Relaxed crystal structures

CoGaGe2 (I4/mmm), relaxed in r2SCAN:
{"group": "I4/mmm", "cell": {"a": 3.341, "c": 11.924}, "sites": [["Co", "2a", 0, 0, 0], ["Ga", "2b", 0, 0, 0.5], ["Ge", "4e", 0, 0, 0.1959]]}

CoGaGe2 (I4/mmm), relaxed in r2SCAN:
{"group": "I4/mmm", "cell": {"a": 3.976, "c": 15.883}, "sites": [["Co", "4e", 0, 0, 0.0876], ["Ga", "4c", 0, 0.5, 0], ["Ge", "8g", 0, 0.5, 0.1711]]}

CoGe3 (Cmce), no spin, relaxed in r2SCAN:
{"group": "Cmce", "cell": {"a": 15.558, "b": 5.642, "c": 5.65}, "sites": [["Co", "8d", 0.0823, 0, 0], ["Ge", "8f", 0, 0.155, 0.3451], ["Ge", "16g", 0.1687, 0.2592, 0.2396]]}

CoGaGe2 (P-3m1), relaxed in r2SCAN:
{"group": "P-3m1", "cell": {"a": 3.938, "c": 9.499}, "sites": [["Co", "2d", "1/3", "2/3", 0.1924], ["Ga", "2d", "2/3", "1/3", 0.0736], ["Ge", "2c", 0, 0, 0.2322], ["Ge", "2d", "1/3", "2/3", 0.4398]]}

CoGaGe2 (Cmcm), relaxed in r2SCAN:
{"group": "Cmcm", "cell": {"a": 3.93, "b": 17.613, "c": 3.81}, "sites": [["Co", "4c", 0, 0.2626, 0.25], ["Ga", "4c", 0, 0.6458, 0.25], ["Ge", "4c", 0, 0.83, 0.25], ["Ge", "4c", 0, 0.0468, 0.25]]}

CoGaGe2 (R-3m), relaxed in r2SCAN:
{"group": "R-3m", "cell": {"a": 3.971, "c": 58.455}, "sites": [["Ga", "6c", 0, 0, 0.3454], ["Co", "6c", 0, 0, 0.6966], ["Ga", "6c", 0, 0, 0.0393], ["Co", "6c", 0, 0, 0.3926], ["Ge", "6c", 0, 0, 0.7358], ["Ge", "6c", 0, 0, 0.4342], ["Ge", "6c", 0, 0, 0.1175], ["Ge", "6c", 0, 0, 0.1594]]}

Co2Ga2Ge (P-3m1), relaxed in r2SCAN:
{"group": "P-3m1", "cell": {"a": 4, "c": 9.611}, "sites": [["Ga", "2d", "2/3", "1/3", 0.0707], ["Co", "2d", "1/3", "2/3", 0.1823], ["Ga", "2c", 0, 0, 0.2392], ["Co", "2d", "2/3", "1/3", 0.3309], ["Ge", "2d", "1/3", "2/3", 0.425]]}

CoGaGe2 (P4/nmm), relaxed in r2SCAN:
{"group": "P4/nmm", "origin": 1, "cell": {"a": 3.92, "c": 8.204}, "sites": [["Ga", "2a", 0, 0, 0], ["Co", "2c", 0, 0.5, 0.1903], ["Ge", "4f", 0, 0, 0.3445]]}

CoGaGe2 (R-3m), relaxed in r2SCAN:
{"group": "R-3m", "cell": {"a": 3.938, "c": 28.723}, "sites": [["Ga", "6c", 0, 0, 0.3575], ["Co", "6c", 0, 0, 0.7305], ["Ge", "6c", 0, 0, 0.0766], ["Ge", "6c", 0, 0, 0.8126]]}

CoGaGe2 (Cmcm), relaxed in r2SCAN:
{"group": "Cmcm", "cell": {"a": 4.012, "b": 36.507, "c": 4.002}, "sites": [["Co", "4c", 0, 0.247, 0.25], ["Co", "4c", 0, 0.1708, 0.25], ["Ga", "4c", 0, 0.7089, 0.25], ["Ga", "4c", 0, 0.7896, 0.25], ["Ge", "4c", 0, 0.8641, 0.25], ["Ge", "4c", 0, 0.4025, 0.25], ["Ge", "4c", 0, 0.5583, 0.25], ["Ge", "4c", 0, 0.0195, 0.25]]}

CoGaGe2 (P-3m1), relaxed in r2SCAN:
{"group": "P-3m1", "cell": {"a": 3.971, "c": 88.139}, "sites": [["Ga", "2d", "1/3", "2/3", 0.0074], ["Ga", "2d", "1/3", "2/3", 0.0629], ["Ga", "2d", "1/3", "2/3", 0.1185], ["Ga", "2d", "1/3", "2/3", 0.174], ["Ga", "2d", "1/3", "2/3", 0.2298], ["Ga", "2d", "2/3", "1/3", 0.0481], ["Ga", "2d", "2/3", "1/3", 0.1036], ["Ga", "2d", "2/3", "1/3", 0.1592], ["Ga", "2d", "2/3", "1/3", 0.2147], ["Co", "2d", "2/3", "1/3", 0.0202], ["Co", "2d", "2/3", "1/3", 0.0757], ["Co", "2d", "2/3", "1/3", 0.1312], ["Co", "2d", "2/3", "1/3", 0.1868], ["Co", "2d", "2/3", "1/3", 0.2428], ["Co", "2d", "1/3", "2/3", 0.0353], ["Co", "2d", "1/3", "2/3", 0.0909], ["Co", "2d", "1/3", "2/3", 0.1464], ["Co", "2d", "1/3", "2/3", 0.2019], ["Ge", "2c", 0, 0, 0.0278], ["Ge", "2c", 0, 0, 0.0833], ["Ge", "2c", 0, 0, 0.1389], ["Ge", "2c", 0, 0, 0.1944], ["Ge", "2c", 0, 0, 0.2464], ["Ge", "2d", "2/3", "1/3", 0.27], ["Ge", "2d", "1/3", "2/3", 0.2808], ["Ge", "2d", "1/3", "2/3", 0.3086], ["Ge", "2c", 0, 0, 0.3181], ["Ge", "2c", 0, 0, 0.346], ["Ge", "2d", "2/3", "1/3", 0.3555], ["Ge", "2d", "2/3", "1/3", 0.3833], ["Ge", "2d", "1/3", "2/3", 0.3928], ["Ge", "2d", "1/3", "2/3", 0.4206], ["Ge", "2c", 0, 0, 0.4301], ["Ge", "2c", 0, 0, 0.458], ["Ge", "2d", "2/3", "1/3", 0.4674], ["Ge", "2d", "2/3", "1/3", 0.4953]]}

CoGaGe2 (R-3m), relaxed in r2SCAN:
{"group": "R-3m", "cell": {"a": 3.964, "c": 62.44}, "sites": [["Ga", "6c", 0, 0, 0.6769], ["Co", "6c", 0, 0, 0.3621], ["Ge", "6c", 0, 0, 0.0414], ["Co", "6c", 0, 0, 0.7148], ["Ga", "6c", 0, 0, 0.4015], ["Ge", "6c", 0, 0, 0.4404], ["Ge", "6c", 0, 0, 0.1205], ["Ge", "6c", 0, 0, 0.1599]]}

CoGaGe2 (P-3m1), relaxed in r2SCAN:
{"group": "P-3m1", "cell": {"a": 3.963, "c": 9.296}, "sites": [["Co", "2d", "1/3", "2/3", 0.1811], ["Ge", "2d", "2/3", "1/3", 0.0826], ["Ga", "2c", 0, 0, 0.2467], ["Ge", "2d", "1/3", "2/3", 0.4342]]}

CoGaGe2 (P3m1), relaxed in r2SCAN:
{"group": "P3m1", "cell": {"a": 3.946, "c": 9.404}, "sites": [["Ga", "1c", "2/3", "1/3", 0.0744], ["Co", "1b", "1/3", "2/3", 0.1883], ["Ge", "1a", 0, 0, 0.2328], ["Ge", "1b", "1/3", "2/3", 0.4387], ["Ge", "1c", "2/3", "1/3", 0.5648], ["Ga", "1a", 0, 0, 0.7513], ["Co", "1c", "2/3", "1/3", 0.8141], ["Ge", "1b", "1/3", "2/3", 0.9178]]}

CoGaGe (R-3m), relaxed in r2SCAN:
{"group": "R-3m", "cell": {"a": 3.963, "c": 19.286}, "sites": [["Co", "6c", 0, 0, 0.2555], ["Ga", "6c", 0, 0, 0.1278], ["Ge", "6c", 0, 0, 0.3799]]}

CoGaGe2 (P2/c), relaxed in r2SCAN:
{"group": "P2/c", "cell": {"a": 6.115, "b": 8.071, "c": 5.614, "beta": 116.46}, "sites": [["Co", "4g", 0.242, 0.1774, 0.3673], ["Ga", "2a", 0, 0, 0], ["Ga", "2f", 0.5, 0.6575, 0.25], ["Ge", "2f", 0.5, 0.3408, 0.25], ["Ge", "2f", 0.5, 0.9966, 0.25], ["Ge", "4g", 0.0013, 0.3447, 0.5296]]}
